Relaxed crystal structures

Mg6In2N (P4/mmm), relaxed in r2SCAN:
{"group": "P4/mmm", "cell": {"a": 4.412, "c": 8.754}, "sites": [["Mg", "2e", 0, 0.5, 0.5], ["Mg", "2f", 0, 0.5, 0], ["Mg", "2g", 0, 0, 0.2404], ["In", "2h", 0.5, 0.5, 0.264], ["N", "1a", 0, 0, 0]]}

MgPtIn (Pnma), relaxed in r2SCAN:
{"group": "Pnma", "cell": {"a": 6.486, "b": 4.025, "c": 8.828}, "sites": [["Mg", "4c", 0.0285, 0.25, 0.6817], ["In", "4c", 0.1691, 0.25, 0.055], ["Pt", "4c", 0.7594, 0.25, 0.1472]]}

Mg11Rh4In9 (Cmmm), relaxed in r2SCAN:
{"group": "Cmmm", "cell": {"a": 13.768, "b": 20.518, "c": 3.381}, "sites": [["Mg", "2a", 0, 0, 0], ["Mg", "4g", 0.3117, 0, 0], ["Mg", "4i", 0, 0.1565, 0], ["Mg", "4i", 0, 0.3729, 0], ["Mg", "8p", 0.2523, 0.3297, 0], ["Rh", "8q", 0.1463, 0.4018, 0.5], ["In", "2c", 0.5, 0, 0.5], ["In", "8q", 0.1091, 0.2623, 0.5], ["In", "8q", 0.1494, 0.074, 0.5]]}

SrMg2In2 (I4/mmm), relaxed in r2SCAN:
{"group": "I4/mmm", "cell": {"a": 4.673, "c": 12.829}, "sites": [["Sr", "2a", 0, 0, 0], ["Mg", "4d", 0, 0.5, 0.25], ["In", "4e", 0, 0, 0.3898]]}

PrMgIn (P-62m), relaxed in r2SCAN:
{"group": "P-62m", "cell": {"a": 7.75, "c": 4.785}, "sites": [["Pr", "3f", 0.4292, 0, 0], ["Mg", "3g", 0.7596, 0, 0.5], ["In", "1a", 0, 0, 0], ["In", "2d", "1/3", "2/3", 0.5]]}
